Relaxed structures from a DFT study of one V atom on free-standing monolayer 1H-TaS2 with one S vacancy in the upper face

They can include metastable forms and reference structures, such as a clean host or a free molecule. Learned potentials proposed many of the starting structures, and made any amorphous part.

A slab (S31Ta16V, net moment 3 μB), relaxed in rev-vdW-DF2:
48
Lattice="13.3021 0 0 -6.6511 11.52 0 0 0 17" pbc="T T F"
S 6.647 11.483 6.689
S -3.277 11.51 6.835
S 3.273 11.505 6.831
S 6.649 0.021 6.932
S -1.668 2.914 6.875
S 1.665 2.906 6.878
S 4.983 2.881 6.937
S 8.301 2.879 6.936
S 0.003 5.77 6.902
S 3.336 5.754 6.905
S 6.642 5.764 6.914
S 9.963 5.761 6.908
S -1.648 8.63 6.909
S 1.651 8.627 6.908
S 4.998 8.62 6.854
S 8.299 8.62 6.857
Ta 1.587 0.913 8.274
Ta 11.704 0.921 8.267
Ta -3.36 9.604 8.415
Ta 3.365 9.603 8.418
Ta 6.65 9.623 8.363
Ta 4.959 0.945 8.481
Ta 8.357 0.945 8.481
Ta 0.005 3.859 8.458
Ta 3.332 3.865 8.474
Ta 6.646 3.887 8.507
Ta 9.958 3.858 8.468
Ta -1.665 6.699 8.471
Ta 1.672 6.696 8.474
Ta 4.983 6.723 8.481
Ta 8.303 6.713 8.477
Ta 0.009 9.604 8.479
S 6.65 0.013 10.043
S 11.639 2.829 10.043
S 4.971 2.87 10.042
S 8.318 2.869 10.039
S 0 5.745 10.044
S 9.967 5.769 10.042
S -1.691 8.655 10.009
S 1.693 8.654 10.015
S 5.039 8.712 9.991
S 8.26 8.712 9.984
S -3.471 11.516 9.97
S 3.475 11.516 9.975
S 1.652 2.817 10.051
S 3.331 5.767 10.055
S 6.644 5.788 10.064
V -0.017 1.258 10.311

A slab (S31Ta16V, net moment 3 μB), relaxed in rev-vdW-DF2:
48
Lattice="13.3021 0 0 -6.6511 11.52 0 0 0 17" pbc="T T F"
S 0.02 0.015 6.69
S 3.326 0.013 6.848
S -1.69 2.925 6.827
S 1.673 2.877 6.845
S 8.333 8.597 6.831
S 6.632 0.003 6.908
S 4.973 2.879 6.907
S 8.297 2.884 6.933
S 3.321 5.747 6.906
S 9.947 5.745 6.933
S -0.008 5.768 6.904
S 6.637 5.757 6.935
S -1.66 8.627 6.903
S 1.645 8.627 6.897
S 4.953 8.618 6.874
S 3.281 11.5 6.872
Ta 11.692 0.915 8.264
Ta 6.639 9.68 8.271
Ta 1.641 0.946 8.353
Ta 0.006 3.796 8.413
Ta -3.361 9.619 8.412
Ta 4.97 0.967 8.471
Ta 8.278 0.96 8.466
Ta 3.311 3.825 8.475
Ta 6.596 3.813 8.504
Ta 9.999 3.8 8.479
Ta -1.67 6.711 8.476
Ta 1.67 6.722 8.471
Ta 4.96 6.696 8.472
Ta 8.299 6.749 8.48
Ta 0.003 9.6 8.469
Ta 3.297 9.579 8.456
S 3.225 0.002 9.98
S 10.007 0.018 10.041
S 11.706 2.745 9.971
S 1.613 2.793 9.986
S 8.313 2.875 10.037
S -0.011 5.716 10.011
S 3.308 5.741 10.046
S 9.955 5.747 10.038
S 6.64 5.772 10.04
S 1.665 8.642 10.043
S -1.704 8.653 10.01
S 5.023 8.672 10.049
S 8.232 8.763 9.968
S -0.027 11.517 10.035
S 4.951 2.865 10.061
V 5.539 10.896 10.31

A slab (S31Ta16V, net moment 3 μB), relaxed in rev-vdW-DF2:
48
Lattice="13.3021 0 0 -6.6511 11.52 0 0 0 17" pbc="T T F"
V -0.014 1.762 6.659
S 1.797 3.001 6.972
S 11.489 3.009 6.981
S 9.957 0.001 7.069
S -0.003 5.79 7.081
S 6.65 5.751 7.12
S 9.936 5.781 7.15
S -1.677 8.641 7.138
S 1.677 8.644 7.144
S 4.969 8.594 7.132
S 8.333 8.592 7.135
S -3.308 11.515 7.065
S 6.653 0.025 7.157
S 5.034 2.876 7.155
S 8.265 2.876 7.153
S 3.364 5.779 7.15
S 6.647 11.381 7.784
Ta 1.87 1.132 8.646
Ta -0.001 3.885 8.606
Ta 4.95 0.95 8.706
Ta 8.346 0.954 8.709
Ta 11.431 1.136 8.656
Ta 3.372 3.843 8.701
Ta 6.652 3.899 8.728
Ta 9.917 3.853 8.704
Ta -1.663 6.696 8.689
Ta 1.661 6.691 8.689
Ta 5.045 6.688 8.731
Ta 8.253 6.685 8.733
Ta -3.323 9.623 8.696
Ta -0.009 9.602 8.692
Ta 3.33 9.627 8.693
Ta 6.653 9.269 8.769
S -1.651 2.911 10.239
S 1.639 2.904 10.238
S -0.004 5.728 10.234
S -1.667 8.631 10.248
S 1.667 8.633 10.24
S 6.651 0.013 10.252
S 4.991 2.868 10.272
S 8.307 2.868 10.277
S 6.649 5.745 10.341
S -3.323 5.758 10.268
S 3.32 5.754 10.264
S -4.935 8.637 10.332
S 4.935 8.635 10.331
S -3.393 11.499 10.278
S 3.39 11.498 10.281

A slab (S31Ta16V, net moment 2 μB), relaxed in rev-vdW-DF2:
48
Lattice="13.3021 0 0 -6.6511 11.52 0 0 0 17" pbc="T T F"
V -0.012 1.708 6.649
S 1.781 2.97 6.985
S 11.51 2.979 6.993
S 6.651 5.719 7.124
S -0.002 5.76 7.093
S -1.677 8.611 7.147
S 4.972 8.56 7.142
S 8.333 8.556 7.145
S -3.317 11.485 7.073
S 3.316 11.491 7.077
S 5.03 2.844 7.161
S 8.27 2.842 7.159
S 3.36 5.747 7.158
S 9.942 5.75 7.159
S 1.678 8.613 7.154
S 0.002 11.513 7.165
S 6.65 11.331 7.738
Ta 0.002 3.866 8.625
Ta 4.947 0.919 8.711
Ta 8.352 0.92 8.715
Ta 1.85 1.096 8.655
Ta 11.455 1.099 8.662
Ta 3.373 3.812 8.709
Ta 9.918 3.82 8.711
Ta 6.653 3.87 8.733
Ta 8.254 6.647 8.74
Ta -1.661 6.667 8.702
Ta 1.66 6.659 8.702
Ta 5.047 6.651 8.738
Ta -3.326 9.593 8.704
Ta -0.008 9.568 8.701
Ta 3.334 9.596 8.701
Ta 6.655 9.246 8.779
S -1.65 2.877 10.245
S 1.641 2.87 10.246
S 1.669 8.605 10.25
S 4.99 2.835 10.277
S 8.309 2.834 10.282
S -0.004 5.7 10.252
S 3.322 5.722 10.274
S 9.981 5.726 10.277
S -4.935 8.603 10.339
S -1.667 8.604 10.259
S 4.936 8.6 10.337
S -3.397 11.467 10.283
S 0.001 11.502 10.257
S 3.399 11.466 10.284
S 6.65 5.711 10.351

A slab (S31Ta16V, net moment 2 μB), relaxed in rev-vdW-DF2:
48
Lattice="13.3021 0 0 -6.6511 11.52 0 0 0 17" pbc="T T F"
V 5.135 10.661 6.65
S 9.794 0.045 6.992
S 4.937 8.476 6.983
S 3.376 0.009 7.145
S 1.693 2.917 7.142
S 4.993 2.884 7.124
S 11.629 2.886 7.077
S -4.984 8.634 7.073
S 1.63 8.625 7.092
S -1.676 8.65 7.147
S 6.611 0.018 7.158
S 8.294 2.92 7.158
S 0 5.743 7.154
S 3.323 5.719 7.158
S 6.672 5.726 7.16
S 9.954 5.745 7.164
S 0.132 0.079 7.741
Ta 3.272 9.568 8.623
Ta 4.991 1.032 8.74
Ta 8.271 1.004 8.71
Ta 11.394 1.034 8.661
Ta -0.022 3.818 8.702
Ta 3.383 3.808 8.738
Ta 6.596 3.807 8.732
Ta 9.999 3.81 8.714
Ta -1.669 6.726 8.701
Ta 1.682 6.736 8.701
Ta 5.004 6.677 8.708
Ta 8.297 6.759 8.711
Ta 6.596 9.353 8.654
Ta -3.35 9.588 8.703
Ta 0.016 9.607 8.702
Ta 1.941 1.117 8.78
S 4.955 8.647 10.245
S 3.302 11.494 10.245
S -1.61 2.827 10.283
S 1.641 2.928 10.338
S 5 2.89 10.35
S 8.321 2.89 10.281
S 0.002 5.756 10.25
S 3.326 5.766 10.274
S 6.659 5.764 10.275
S 9.962 5.751 10.256
S -1.664 8.645 10.259
S -5.01 8.711 10.282
S 1.682 8.656 10.252
S -3.297 11.475 10.339
S 0.001 11.517 10.277

A slab (S31Ta16V, net moment 2 μB), relaxed in rev-vdW-DF2:
48
Lattice="13.3021 0 0 -6.6511 11.52 0 0 0 17" pbc="T T F"
S -1.611 3.005 6.825
S 4.838 8.515 6.758
S -4.855 8.633 6.827
S 3.14 11.456 6.763
S 1.613 8.615 6.933
S 3.357 0.024 7.032
S 6.598 0.014 6.999
S 1.695 2.894 7.03
S 4.996 2.887 6.984
S 8.291 2.907 6.974
S 3.309 5.708 7.001
S 6.66 5.729 6.982
S 0.001 5.766 6.992
S 9.962 5.754 6.985
S -1.656 8.645 6.984
S 0.095 0.058 7.889
Ta 11.277 1.061 8.18
Ta 6.552 9.239 8.178
Ta 3.266 9.568 8.442
Ta 8.268 0.993 8.517
Ta 9.984 3.823 8.518
Ta -0.012 3.852 8.538
Ta -1.672 6.734 8.54
Ta 1.679 6.735 8.543
Ta 4.993 6.675 8.518
Ta 8.302 6.746 8.522
Ta -3.318 9.577 8.544
Ta 0.015 9.61 8.543
Ta 5.015 1.032 8.608
Ta 3.396 3.825 8.606
Ta 6.615 3.813 8.572
Ta 2.009 1.154 8.739
S 11.688 2.73 10.022
S 8.203 8.764 10.025
V 5.613 10.922 9.968
S 8.346 2.887 10.102
S 9.959 5.747 10.084
S -0.005 5.756 10.099
S 3.335 5.787 10.12
S 6.669 5.784 10.099
S -1.665 8.641 10.11
S 1.698 8.664 10.089
S 4.973 8.7 10.066
S 0.03 11.516 10.122
S 3.368 11.482 10.066
S 5.027 2.905 10.202
S 1.627 2.963 10.239
S -3.268 11.451 10.242

A slab (S31Ta16V, net moment 2 μB), relaxed in rev-vdW-DF2:
48
Lattice="13.3021 0 0 -6.6511 11.52 0 0 0 17" pbc="T T F"
S -0.934 3.114 6.152
S 1.954 2.841 7.073
S -0.022 5.931 7.195
S -3.156 11.429 7.237
S 3.397 5.74 7.337
S 4.949 8.564 7.349
S 6.736 0.004 7.446
S 5.122 2.862 7.387
S -1.648 8.627 7.377
S 1.685 8.644 7.372
S 8.312 8.571 7.384
Ta 10.725 2.306 7.511
S 8.37 2.844 7.545
S 6.688 5.7 7.455
S 3.327 11.514 7.462
S 9.97 5.616 7.596
S -0.029 0.073 8.112
Ta 0.137 3.833 8.349
Ta 2.032 1.03 8.729
Ta 3.382 3.803 8.866
Ta -1.664 6.748 8.942
Ta 1.705 6.679 8.856
Ta 6.577 9.356 8.92
Ta -3.344 9.575 8.922
Ta 5.038 0.963 8.96
Ta 5.013 6.688 8.968
Ta 3.303 9.518 9.001
Ta 0.015 9.577 8.965
Ta 8.283 0.873 9.13
Ta 6.618 3.823 9.065
Ta 8.243 6.69 9.062
V 11.379 0.559 9.26
Ta 9.61 3.936 9.491
S -1.591 2.796 9.746
S 1.541 2.848 10.229
S -0.015 5.547 10.256
S 4.925 2.85 10.543
S 3.281 5.683 10.46
S 1.628 8.511 10.507
S -1.67 8.629 10.509
S -5.023 8.709 10.539
S -3.367 11.494 10.48
S 6.594 5.751 10.615
S 4.955 8.586 10.575
S -0.064 11.443 10.59
S -3.3 5.932 10.72
S 3.22 11.348 10.72
S 8.127 2.755 10.848

A slab (S31Ta16V, net moment 3 μB), relaxed in rev-vdW-DF2:
48
Lattice="13.3021 0 0 -6.6511 11.52 0 0 0 17" pbc="T T F"
S 9.55 0.43 6.288
S -1.114 3.135 6.265
S 1.84 2.817 7.058
S -0.121 11.375 7.121
S 5.063 2.865 7.224
S -0.007 5.907 7.206
S -3.264 11.453 7.161
S 3.392 5.732 7.286
S 4.997 8.53 7.34
S -1.684 8.583 7.284
S 8.308 8.58 7.285
S 8.661 3.067 7.407
S 6.719 5.716 7.379
S 1.751 8.65 7.399
V 4.38 10.722 7.406
S 10.004 5.692 7.569
Ta 10.911 1.952 7.671
S 12.966 0.221 8.191
Ta 0.155 3.859 8.447
Ta 8.057 0.961 8.534
Ta 1.86 0.948 8.674
Ta 5.008 0.946 8.785
Ta 3.355 3.792 8.785
Ta 6.725 9.436 8.843
Ta -0.027 9.532 8.839
Ta -3.329 9.603 8.84
Ta 6.648 3.728 8.874
Ta 1.719 6.608 8.867
Ta 5.019 6.6 8.94
Ta -1.646 6.795 8.944
Ta 8.287 6.749 8.991
Ta 3.38 9.153 9.237
S 10.088 0.011 9.485
Ta 9.68 4.062 9.476
S 11.658 2.82 9.821
S 1.554 2.791 10.221
S -0.007 5.572 10.304
S 0.057 11.472 10.313
S 3.311 0.015 10.366
S 4.955 2.812 10.395
S 3.322 5.612 10.447
S 6.678 5.641 10.497
S -4.981 8.739 10.492
S -1.667 8.694 10.464
S 8.182 2.646 10.565
S 1.508 8.502 10.554
S 5.168 8.505 10.628
S -3.29 6.004 10.735

A slab (S31Ta16V, net moment 2 μB), relaxed in rev-vdW-DF2:
48
Lattice="13.3021 0 0 -6.6511 11.52 0 0 0 17" pbc="T T F"
S 1.71 2.78 6.466
S 5.032 2.886 6.621
S 3.369 5.781 6.612
S -0.055 5.858 6.574
S -3.281 11.444 6.615
S 6.708 0.017 6.74
S 6.695 5.759 6.663
S -4.962 8.618 6.678
S -1.681 8.632 6.689
S 1.709 8.696 6.676
S 5.02 8.72 6.678
S 11.623 2.834 6.808
S 8.365 2.913 6.77
S 9.994 5.691 6.785
S 10.122 0.071 6.87
Ta 0.174 3.914 7.998
Ta 1.911 1.052 8.142
Ta 3.312 3.814 8.145
Ta 4.952 1.02 8.219
Ta 6.624 3.864 8.238
Ta 1.679 6.697 8.153
Ta 5.044 6.73 8.203
Ta -0.008 9.557 8.245
Ta 8.334 1.027 8.334
Ta -1.669 6.739 8.263
Ta 8.296 6.707 8.286
Ta 6.712 9.357 8.301
Ta -3.323 9.593 8.266
Ta 3.356 9.603 8.292
Ta 9.945 3.812 8.441
Ta 11.414 1.256 8.639
S 0.035 0.022 9.273
S 3.344 5.743 9.712
S 3.344 0.005 9.81
S 1.707 2.866 9.816
S 4.954 2.91 9.78
S 0.053 5.804 9.815
S 6.621 5.758 9.822
S -1.67 8.647 9.833
S 1.673 8.599 9.783
S -0.048 11.511 9.787
S 8.147 2.911 9.895
S -3.328 5.806 9.895
S -4.958 8.604 9.889
S 4.986 8.607 9.855
S 3.209 11.423 9.962
V -0.379 3.645 10.347
S 10.973 2.704 10.534

A slab (S31Ta16V, net moment 2 μB), relaxed in rev-vdW-DF2:
48
Lattice="13.3021 0 0 -6.6511 11.52 0 0 0 17" pbc="T T F"
S 1.818 2.772 6.07
S 0.069 5.93 6.124
S -3.331 5.796 6.23
S -3.265 11.411 6.249
S 8.257 2.72 6.282
S 5.06 2.851 6.264
S 3.442 5.811 6.299
S 6.695 5.79 6.333
S -1.636 8.651 6.31
S 8.306 8.627 6.368
S 1.775 8.71 6.407
S 0.06 11.477 6.384
S 5.026 8.748 6.458
S 10.186 0.079 6.803
S -1.582 2.805 7.194
Ta 0.382 4.07 7.518
Ta 9.727 3.959 7.728
Ta 1.975 1.066 7.806
Ta 3.406 3.826 7.802
Ta -1.653 6.742 7.82
Ta 4.982 0.96 7.862
Ta 6.646 3.831 7.852
Ta 1.772 6.713 7.859
Ta 5.057 6.694 7.937
Ta 8.329 6.675 7.927
Ta -3.306 9.544 7.904
Ta 0.015 9.539 7.928
Ta 8.246 0.924 8.032
Ta 6.707 9.308 8.075
Ta 3.335 9.574 8.115
S -0.03 0.079 8.696
Ta 11.196 1.23 8.923
S 1.667 2.913 9.335
S 4.999 2.868 9.422
V -1.532 3.984 9.416
S 0.015 5.713 9.383
S 3.375 5.705 9.428
S 8.268 2.893 9.479
S -3.196 5.657 9.514
S 6.702 5.708 9.487
S 1.618 8.525 9.529
S -1.653 8.565 9.458
S -3.319 11.49 9.462
S -0.094 11.477 9.497
S -4.894 8.548 9.583
S 5.009 8.56 9.635
S 2.993 11.276 9.916
S 11.61 2.384 10.93

A slab (S31Ta16V, net moment 2 μB), relaxed in rev-vdW-DF2:
48
Lattice="13.3021 0 0 -6.6511 11.52 0 0 0 17" pbc="T T F"
S 2.114 2.887 6.278
S -0.042 6.151 6.471
S -3.101 11.459 6.632
S 3.516 5.889 6.798
S 8.33 8.597 6.815
S -1.666 8.69 6.831
S 5.255 2.945 6.868
S 1.681 8.74 6.927
S 6.819 0.05 7.038
S 9.932 5.613 7.049
S 6.704 5.791 7.004
S 4.906 8.768 6.989
S -1.578 3.022 7.249
S 8.478 2.791 7.263
Ta 0.523 4.139 7.474
S 10.115 0.071 7.701
Ta 2.028 1.069 8.033
S 13.097 0.298 8.097
Ta 3.464 3.903 8.258
Ta 1.717 6.68 8.304
Ta 5.014 1.029 8.407
Ta -1.695 6.773 8.354
Ta 6.725 9.47 8.383
Ta -3.353 9.633 8.36
Ta 5.028 6.834 8.51
Ta -0.088 9.605 8.495
Ta 6.712 3.889 8.611
Ta 8.31 6.76 8.552
Ta 3.096 9.416 8.747
Ta 8.193 0.917 8.906
Ta 10.002 3.812 8.874
V -0.524 2.328 9.137
S 1.597 2.962 9.545
S -0.072 5.472 9.602
Ta 11.371 0.046 9.815
S 3.207 0.086 9.861
S 3.321 5.759 9.926
S 4.919 2.924 9.996
S -1.764 8.614 9.979
S -4.968 8.762 10.035
S -3.263 5.838 10.145
S 6.638 5.865 10.122
S 1.415 8.361 10.091
S 5.095 9.069 10.239
S -0.295 11.453 10.153
S 8.194 2.918 10.355
S 11.24 2.356 10.71
S 2.623 11.109 10.722

A slab (S31Ta16V, net moment 2 μB), relaxed in rev-vdW-DF2:
48
Lattice="13.3021 0 0 -6.6511 11.52 0 0 0 17" pbc="T T F"
S -1.815 3.575 6.499
S 1.546 2.755 6.89
S 8.267 2.826 7.015
S 0.049 5.941 6.981
S -3.404 5.963 7.026
S 6.692 0.044 7.122
S 4.947 2.858 7.082
S 3.341 5.755 7.073
S 6.61 5.765 7.089
S -4.951 8.629 7.121
S 4.965 8.606 7.113
S -1.649 8.71 7.1
S 1.698 8.726 7.131
S -3.36 11.51 7.091
S 6.707 11.317 7.201
S 10.308 0.205 7.402
V 12.254 1.728 7.374
Ta 9.918 3.93 8.4
Ta 0.08 3.973 8.434
Ta 3.218 3.827 8.589
Ta 6.645 3.865 8.62
Ta 1.684 6.731 8.635
Ta -1.657 6.755 8.61
Ta 1.664 0.967 8.657
Ta 4.952 0.952 8.658
Ta 8.335 0.961 8.71
Ta 4.972 6.725 8.682
Ta 8.263 6.712 8.691
Ta 6.652 9.391 8.719
Ta -3.303 9.618 8.688
Ta -0.001 9.647 8.689
Ta 3.351 9.552 8.737
Ta 11.883 0.232 9.342
S 11.679 2.691 9.572
S 1.54 2.887 10.149
S 8.394 2.908 10.139
S -0.037 5.749 10.147
S 10.001 5.708 10.136
S 3.224 0.014 10.248
S 6.623 0.039 10.247
S 4.936 2.892 10.157
S 3.302 5.696 10.193
S 6.616 5.707 10.239
S -1.655 8.63 10.23
S 1.651 8.608 10.239
S -4.941 8.622 10.285
S 5.006 8.645 10.348
S 3.17 11.438 10.501

A slab (S31Ta16V, net moment 2 μB), relaxed in rev-vdW-DF2:
48
Lattice="13.3021 0 0 -6.6511 11.52 0 0 0 17" pbc="T T F"
S 1.956 2.697 6.606
S 11.348 2.719 6.611
S -0.014 6.061 6.742
S 6.644 0 7.032
S 5.013 2.903 6.991
S 8.283 2.897 6.99
S 6.649 5.749 6.996
S -3.315 5.751 6.992
S 3.31 5.752 6.996
S 8.295 8.646 7.014
S -1.701 8.663 7.014
S 1.701 8.652 7.007
S 4.997 8.65 7.019
S -3.359 11.461 7.006
S 3.364 11.466 7.001
Ta 0.01 3.802 7.272
Ta 11.429 1.197 8.547
Ta 3.305 3.775 8.542
Ta 9.983 3.778 8.54
Ta -1.641 6.727 8.545
Ta 1.625 6.714 8.546
Ta 4.958 1.004 8.555
Ta 8.35 0.994 8.552
Ta 1.873 1.187 8.551
Ta 6.648 3.85 8.562
Ta 4.992 6.689 8.57
Ta 8.31 6.691 8.567
Ta -3.35 9.581 8.594
Ta 0.018 9.563 8.567
Ta 3.333 9.59 8.594
Ta 6.65 9.3 8.673
S -0.004 0.009 9.475
V 0.009 3.777 9.714
S 6.645 0.011 10.087
S 4.998 2.905 10.12
S 8.298 2.899 10.118
S -3.301 5.732 10.103
S 3.296 5.734 10.101
S 6.65 5.733 10.135
S -1.679 8.63 10.126
S 1.678 8.622 10.134
S -3.329 11.507 10.133
S 3.33 11.517 10.134
S -0.014 5.92 10.248
S 4.946 8.578 10.212
S 8.343 8.568 10.215
S 1.893 2.787 10.394
S 11.411 2.806 10.385

A slab (S31Ta16V, net moment 2 μB), relaxed in rev-vdW-DF2:
48
Lattice="13.3021 0 0 -6.6511 11.52 0 0 0 17" pbc="T T F"
S 1.985 2.733 6.612
S 11.314 2.75 6.616
S -0.012 6.052 6.731
S 4.951 8.587 6.921
S 8.338 8.576 6.918
S 6.645 0.008 7.037
S 5.023 2.899 6.994
S 8.274 2.893 6.996
S 3.313 5.744 6.989
S 6.649 5.733 6.988
S 9.985 5.742 6.987
S 1.688 8.646 6.985
S -1.688 8.654 6.991
S -3.304 11.484 6.981
S 3.306 11.493 6.979
Ta 0.004 3.797 7.258
S 13.298 0.005 7.624
Ta 1.884 1.183 8.521
Ta 11.419 1.196 8.524
Ta 3.307 3.774 8.54
Ta 9.982 3.777 8.541
Ta -1.64 6.724 8.532
Ta 1.625 6.713 8.533
Ta 6.651 9.307 8.467
Ta -3.351 9.58 8.543
Ta 3.334 9.59 8.543
Ta 4.96 1.002 8.565
Ta 8.348 0.993 8.567
Ta 6.648 3.85 8.566
Ta 4.994 6.692 8.552
Ta 8.309 6.693 8.554
Ta 0.018 9.561 8.557
V 0.004 3.787 9.699
S 4.992 2.907 10.124
S 8.303 2.901 10.124
S -3.3 5.741 10.097
S 3.297 5.742 10.092
S 6.649 5.749 10.127
S -1.692 8.634 10.102
S 1.692 8.625 10.11
S 4.995 8.645 10.115
S 8.298 8.639 10.119
S -3.377 11.481 10.111
S -0.007 11.517 10.093
S 3.382 11.487 10.115
S -0.014 5.93 10.242
S 1.859 2.756 10.387
S 11.439 2.773 10.388

A slab (S31Ta16V, net moment 2 μB), relaxed in rev-vdW-DF2:
48
Lattice="13.3021 0 0 -6.6511 11.52 0 0 0 17" pbc="T T F"
S -0.722 6.141 6.196
S 9.747 5.584 7.257
S -1.64 8.846 7.291
S 6.561 5.702 7.446
S 8.27 8.655 7.394
S 6.66 0.024 7.509
S 1.581 2.8 7.535
S 8.244 2.815 7.456
S 4.924 2.86 7.512
Ta 0.833 5.107 7.483
S 3.22 5.673 7.501
S 4.957 8.618 7.519
S -3.357 11.492 7.456
S 3.356 11.455 7.527
S -1.549 2.883 7.574
S 1.681 8.57 7.617
Ta -1.832 6.75 8.465
Ta 8.267 6.685 8.931
Ta 9.923 3.734 8.978
Ta -3.35 9.539 8.972
Ta -0.003 9.619 9.032
Ta 4.963 0.962 9.066
Ta 8.337 0.982 9.082
Ta 11.397 1.052 9.148
Ta 6.602 3.818 9.053
Ta 5.027 6.683 9.085
Ta 6.669 9.271 9.114
Ta 3.366 9.569 9.15
Ta 1.941 0.987 9.152
Ta 3.312 3.721 9.15
V 0.045 3.424 9.335
Ta 1.991 6.803 9.398
S -0.082 5.666 9.729
S 6.648 11.456 10.048
S -3.239 5.753 10.343
S -1.64 8.438 10.38
S 8.291 2.89 10.62
S 6.706 5.72 10.596
S -4.901 8.51 10.61
S -0.006 11.505 10.609
S 5.018 2.828 10.669
S 11.541 2.899 10.721
S 5.01 8.554 10.72
S -3.257 11.371 10.67
S 3.291 11.496 10.723
S 1.696 2.782 10.795
S 3.465 5.632 10.804
S 1.617 8.744 10.76

A slab (S31Ta16V, net moment 3 μB), relaxed in rev-vdW-DF2:
48
Lattice="13.3021 0 0 -6.6511 11.52 0 0 0 17" pbc="T T F"
V 5.119 10.653 6.658
S 9.788 0.062 6.981
S 4.943 8.466 6.974
S 3.371 0.008 7.136
S 6.608 0.025 7.15
S 1.686 2.92 7.134
S 4.99 2.885 7.12
S 11.624 2.896 7.069
S -0.002 5.747 7.145
S -4.983 8.631 7.065
S 1.629 8.629 7.082
S -1.676 8.653 7.139
S 8.289 2.924 7.153
S 3.323 5.719 7.151
S 6.67 5.724 7.155
S 9.95 5.747 7.156
S 0.116 0.074 7.784
Ta 6.598 9.336 8.65
Ta 3.278 9.579 8.609
Ta 4.984 1.029 8.733
Ta 8.268 1.005 8.704
Ta 11.379 1.052 8.656
Ta -0.027 3.824 8.694
Ta 3.377 3.807 8.732
Ta 6.595 3.81 8.727
Ta 9.994 3.816 8.708
Ta -1.677 6.727 8.692
Ta 1.682 6.737 8.69
Ta 5.003 6.679 8.702
Ta 8.297 6.76 8.705
Ta -3.352 9.587 8.696
Ta 0.015 9.613 8.69
Ta 1.947 1.124 8.772
S 0.001 5.761 10.24
S -1.663 8.648 10.248
S 4.949 8.648 10.241
S 1.682 8.66 10.236
S 3.3 11.495 10.24
S 6.65 0 10.269
S -1.618 2.836 10.281
S 1.635 2.931 10.333
S 4.996 2.89 10.342
S 8.316 2.893 10.276
S 3.323 5.768 10.265
S 6.657 5.764 10.271
S 9.959 5.754 10.251
S -5.01 8.709 10.28
S -3.3 11.476 10.334

A slab (S31Ta16V, net moment 3 μB), relaxed in rev-vdW-DF2:
48
Lattice="13.3021 0 0 -6.6511 11.52 0 0 0 17" pbc="T T F"
S 6.686 5.708 6.631
S -4.939 8.63 6.63
S 4.986 8.644 6.598
S 3.35 11.499 6.625
S 1.633 2.849 6.698
S -1.635 2.898 6.723
S 5.028 2.864 6.679
S 8.337 2.864 6.704
S 3.348 5.713 6.653
S -1.657 8.607 6.726
S 1.661 8.623 6.655
S -3.324 11.464 6.683
S 0.005 11.509 6.717
S -0.019 5.72 6.77
S 9.999 5.711 6.765
Ta 3.353 3.785 8.238
Ta 6.689 3.833 8.249
Ta 1.73 6.728 8.209
Ta 5.034 6.717 8.181
Ta 8.248 6.725 8.218
Ta 6.657 9.303 8.219
Ta 3.353 9.581 8.207
Ta 8.336 0.949 8.255
Ta 4.972 0.985 8.264
Ta 11.402 1.031 8.251
Ta 1.946 1.069 8.315
Ta 0.046 3.804 8.337
Ta 9.97 3.771 8.321
Ta -1.671 6.722 8.312
Ta -3.33 9.563 8.281
Ta 0.021 9.564 8.263
S 6.668 11.482 9.153
S 5.031 2.886 9.82
S 3.4 5.745 9.754
S 6.621 5.741 9.794
S 1.717 8.637 9.791
S 4.973 8.593 9.8
S 0.012 11.509 9.799
S 3.295 11.462 9.838
S 8.289 2.84 9.861
S 1.732 2.9 9.902
S 9.761 5.817 9.893
S 0.204 5.852 9.9
S -1.651 8.645 9.859
S 8.307 8.617 9.851
S -3.27 11.469 9.892
S 11.678 2.713 9.965
V -1.667 4.867 10.402

A slab (S31Ta16V, net moment 2 μB), relaxed in rev-vdW-DF2:
48
Lattice="13.3021 0 0 -6.6511 11.52 0 0 0 17" pbc="T T F"
S 1.674 2.869 6.204
S 8.274 2.848 6.285
S 5.022 2.895 6.292
S -3.309 5.804 6.316
S 0.009 5.798 6.347
S 6.661 5.777 6.347
S -4.971 8.647 6.342
S -3.249 11.447 6.265
S 11.641 2.729 6.443
S 3.347 5.795 6.373
S -1.634 8.629 6.368
S 1.714 8.668 6.433
S 4.983 8.718 6.4
S 0.053 11.495 6.394
S 10.093 0.086 6.66
Ta 1.986 1.106 7.8
Ta 0.02 3.875 7.785
Ta 9.903 3.869 7.792
Ta 5.011 1.005 7.884
Ta 3.385 3.801 7.869
Ta 6.663 3.834 7.883
Ta -1.673 6.717 7.928
Ta 5.031 6.732 7.937
Ta 8.309 6.714 7.92
Ta -3.301 9.575 7.919
Ta 8.27 1.038 7.986
Ta 1.683 6.707 7.95
Ta 6.695 9.325 7.984
Ta -0.015 9.571 7.961
S 13.172 0.145 8.144
Ta 3.324 9.613 8.05
Ta 11.217 1.485 8.566
S 1.637 2.905 9.407
S 3.336 0.003 9.469
S 6.605 0.004 9.492
S 5.002 2.898 9.469
S 8.32 2.947 9.501
S 0.018 5.715 9.543
S 3.359 5.73 9.463
S 6.66 5.737 9.479
S 9.957 5.739 9.537
S -1.674 8.606 9.51
S 1.641 8.604 9.542
S -4.943 8.627 9.55
S 5.001 8.634 9.584
S 3.126 11.427 9.732
V -1.663 4.157 9.82
S 11.76 2.222 10.796
